Relaxed crystal structures

LaWO5 (Cmmm), relaxed in r2SCAN+rVV10:
{"group": "Cmmm", "cell": {"a": 8.281, "b": 10.465, "c": 4.057}, "sites": [["La", "4g", 0.2428, 0, 0], ["W", "4j", 0, 0.2869, 0.5], ["O", "4i", 0, 0.3598, 0], ["O", "8n", 0, 0.1356, 0.2471], ["O", "8q", 0.1902, 0.3708, 0.5]]}

LaWO5 (P21/c), relaxed in r2SCAN+rVV10:
{"group": "P2_1/n", "cell": {"a": 5.431, "b": 12.967, "c": 6.637, "beta": 108.15}, "sites": [["La", "4e", 0.1247, 0.9253, 0.7805], ["W", "4e", 0.4421, 0.8729, 0.3395], ["O", "4e", 0.3685, 0.8359, 0.5682], ["O", "4e", 0.1449, 0.9289, 0.1674], ["O", "4e", 0.739, 0.9486, 0.4533], ["O", "4e", 0.4939, 0.7558, 0.2251], ["O", "4e", 0.444, 0.0527, -0.0254]]}

LaWO5 (P21/c), relaxed in r2SCAN+rVV10:
{"group": "P2_1/c", "cell": {"a": 7.901, "b": 9.954, "c": 9.269, "beta": 105.64}, "sites": [["La", "4e", 0.2569, 0.9495, 0.0942], ["La", "4e", 0.2294, 0.5464, 0.1395], ["W", "4e", 0.5715, 0.7229, -0.0221], ["W", "4e", 0.9151, 0.7443, 0.2635], ["O", "4e", 0.0045, 0.8707, 0.4023], ["O", "4e", 0.4994, 0.585, -0.1549], ["O", "4e", 0.7388, 0.8607, 0.1501], ["O", "4e", 0.757, 0.616, 0.0855], ["O", "4e", 0.4541, 0.9097, -0.071], ["O", "4e", 0.3235, 0.8126, -0.1457], ["O", "4e", 0.7183, 0.8066, -0.1347], ["O", "4e", 0.4323, 0.7132, 0.1054], ["O", "4e", 0.0016, 0.5792, 0.3501], ["O", "4e", 0.0717, 0.7681, 0.1537]]}

LaWO5 (Cmcm), relaxed in r2SCAN+rVV10:
{"group": "Cmcm", "cell": {"a": 8.051, "b": 10.314, "c": 8.836}, "sites": [["La", "8e", 0.2491, 0, 0], ["W", "4c", 0, 0.1866, 0.25], ["W", "4c", 0, 0.7456, 0.25], ["O", "8f", 0, 0.1277, 0.0426], ["O", "8f", 0, 0.3636, 0.1664], ["O", "8f", 0, 0.3654, 0.5937], ["O", "8g", 0.1708, 0.856, 0.25], ["O", "8g", 0.2087, 0.1142, 0.25]]}

LaWO5 (P-1), relaxed in r2SCAN+rVV10:
{"group": "P-1", "cell": {"a": 7.1, "b": 7.406, "c": 7.221, "alpha": 97.13, "beta": 96.57, "gamma": 70.27}, "sites": [["La", "2i", 0.8697, 0.7403, 0.172], ["La", "2i", 0.4363, 0.2579, 0.3795], ["W", "2i", 0.6522, 0.1866, 0.8649], ["W", "2i", 0.9428, 0.2733, 0.2814], ["O", "2i", 0.0956, 0.413, 0.1948], ["O", "2i", 0.1295, 0.2042, 0.4728], ["O", "2i", 0.7542, 0.4826, 0.3701], ["O", "2i", 0.8184, 0.0902, 0.2616], ["O", "2i", 0.8208, 0.3127, 1.0039], ["O", "2i", 0.1799, 0.0552, 0.1101], ["O", "2i", 0.6159, 0.3836, 0.6796], ["O", "2i", 0.7998, 0.2188, 0.6441], ["O", "2i", 0.478, 0.1024, 0.682], ["O", "2i", 0.4616, 0.2553, 0.029]]}

LaWO5 (P-1), relaxed in r2SCAN+rVV10:
{"group": "P-1", "cell": {"a": 7.209, "b": 7.499, "c": 7.163, "alpha": 99.95, "beta": 95.9, "gamma": 71.09}, "sites": [["La", "2i", 0.852, 0.7499, 0.1671], ["La", "2i", 0.4081, 0.2741, 0.3634], ["W", "2i", 0.637, 0.1939, 0.8318], ["W", "2i", 0.9242, 0.2956, 0.2557], ["O", "2i", 0.0872, 0.4206, 0.1658], ["O", "2i", 0.0792, 0.2767, 0.4713], ["O", "2i", 0.7338, 0.5098, 0.3215], ["O", "2i", 0.7843, 0.1277, 0.2478], ["O", "2i", 0.8545, 0.2611, 0.969], ["O", "2i", 0.215, 0.0595, 0.1504], ["O", "2i", 0.6413, 0.3398, 0.6549], ["O", "2i", 0.4594, 0.0893, 0.672], ["O", "2i", 0.4587, 0.2969, 0.0099], ["O", "2i", 0.9434, 0.0499, 0.558]]}

LaWO5 (P-1), relaxed in r2SCAN+rVV10:
{"group": "P-1", "cell": {"a": 6.901, "b": 7.773, "c": 7.408, "alpha": 101.49, "beta": 96.94, "gamma": 68.7}, "sites": [["La", "2i", 0.8913, 0.7472, 0.1636], ["La", "2i", 0.4402, 0.247, 0.3839], ["W", "2i", 0.6482, 0.1767, 0.8329], ["W", "2i", 0.9143, 0.2876, 0.2929], ["O", "2i", 0.0528, 0.4215, 0.1953], ["O", "2i", 0.086, 0.2732, 0.4963], ["O", "2i", 0.6735, 0.4649, 0.3702], ["O", "2i", 0.8246, 0.0894, 0.2847], ["O", "2i", 0.8214, 0.257, 0.0166], ["O", "2i", 0.1956, 0.0675, 0.1682], ["O", "2i", 0.7367, 0.2561, 0.6612], ["O", "2i", 0.444, 0.1084, 0.6695], ["O", "2i", 0.4057, 0.367, 0.9748], ["O", "2i", 0.4524, 0.185, 0.0367]]}

LaWO5 (P1), relaxed in r2SCAN+rVV10:
{"group": "P1", "cell": {"a": 7.128, "b": 7.413, "c": 7.226, "alpha": 96.91, "beta": 96.04, "gamma": 69.74}, "sites": [["La", "1a", 0.88, 0.744, 0.168], ["La", "1a", 0.1528, 0.2541, 0.8371], ["La", "1a", 0.4439, 0.2681, 0.381], ["La", "1a", 0.5883, 0.7462, 0.6207], ["W", "1a", 0.9543, 0.273, 0.2887], ["W", "1a", 0.0807, 0.7233, 0.7232], ["W", "1a", 0.6724, 0.1897, 0.8627], ["W", "1a", 0.3617, 0.8094, 0.1665], ["O", "1a", 0.1063, 0.4173, 0.2019], ["O", "1a", 0.9245, 0.5891, 0.8176], ["O", "1a", 0.1408, 0.2153, 0.4819], ["O", "1a", 0.9075, 0.7738, 0.5202], ["O", "1a", 0.7487, 0.4782, 0.3671], ["O", "1a", 0.2715, 0.5052, 0.6516], ["O", "1a", 0.8398, 0.0857, 0.2715], ["O", "1a", 0.2008, 0.905, 0.7228], ["O", "1a", 0.8494, 0.297, 0.0098], ["O", "1a", 0.8449, 0.9469, 0.8809], ["O", "1a", 0.6383, 0.3857, 0.6815], ["O", "1a", 0.8247, 0.2221, 0.6479], ["O", "1a", 0.4992, 0.104, 0.6836], ["O", "1a", 0.4838, 0.2593, 0.0326], ["O", "1a", 0.1958, 0.7056, 1.0015], ["O", "1a", 0.1953, 0.0545, 0.1337], ["O", "1a", 0.3236, 0.6952, 0.3571], ["O", "1a", 0.5461, 0.9041, 0.326], ["O", "1a", 0.5896, 0.639, 0.0256], ["O", "1a", 0.5413, 0.8349, 0.9629]]}

LaWO5 (P21/c), relaxed in r2SCAN+rVV10:
{"group": "P2_1/c", "cell": {"a": 7.671, "b": 10.285, "c": 9.62, "beta": 107.7}, "sites": [["La", "4e", 0.2849, 0.9642, 0.0782], ["La", "4e", 0.2088, 0.5751, 0.1696], ["W", "4e", 0.579, 0.7322, -0.0055], ["W", "4e", 0.9189, 0.7574, 0.2797], ["O", "4e", -0.007, 0.8881, 0.4124], ["O", "4e", 0.5574, 0.5611, -0.1001], ["O", "4e", 0.4222, 0.6488, -0.1905], ["O", "4e", 0.7178, 0.8652, 0.1556], ["O", "4e", 0.7633, 0.633, 0.1332], ["O", "4e", 0.4481, 0.8964, -0.0943], ["O", "4e", 0.7435, 0.796, -0.106], ["O", "4e", 0.3932, 0.7184, 0.074], ["O", "4e", 0.0471, 0.6064, 0.3624], ["O", "4e", 0.0717, 0.791, 0.1728]]}

LaWO5 (P-1), relaxed in r2SCAN+rVV10:
{"group": "P-1", "cell": {"a": 6.297, "b": 7.086, "c": 9.018, "alpha": 69.86, "beta": 80.66, "gamma": 69.75}, "sites": [["La", "2i", 0.1643, 0.1872, 0.0538], ["La", "2i", 0.1631, 0.6509, 0.5808], ["W", "2i", 0.3399, 0.5489, 0.1562], ["W", "2i", 0.3841, 0.0447, 0.6644], ["O", "2i", 0.0542, 0.4955, 0.1679], ["O", "2i", 0.0644, 0.0284, 0.3381], ["O", "2i", 0.1447, 0.2779, 0.5768], ["O", "2i", 0.1464, 0.8893, 0.7435], ["O", "2i", 0.1925, 0.8241, 0.0604], ["O", "2i", 0.3652, 0.4737, 0.9305], ["O", "2i", 0.3862, 0.5488, 0.3466], ["O", "2i", 0.4005, 0.886, 0.4871], ["O", "2i", 0.418, 0.1278, 0.8223], ["O", "2i", 0.4341, 0.2301, 0.227]]}
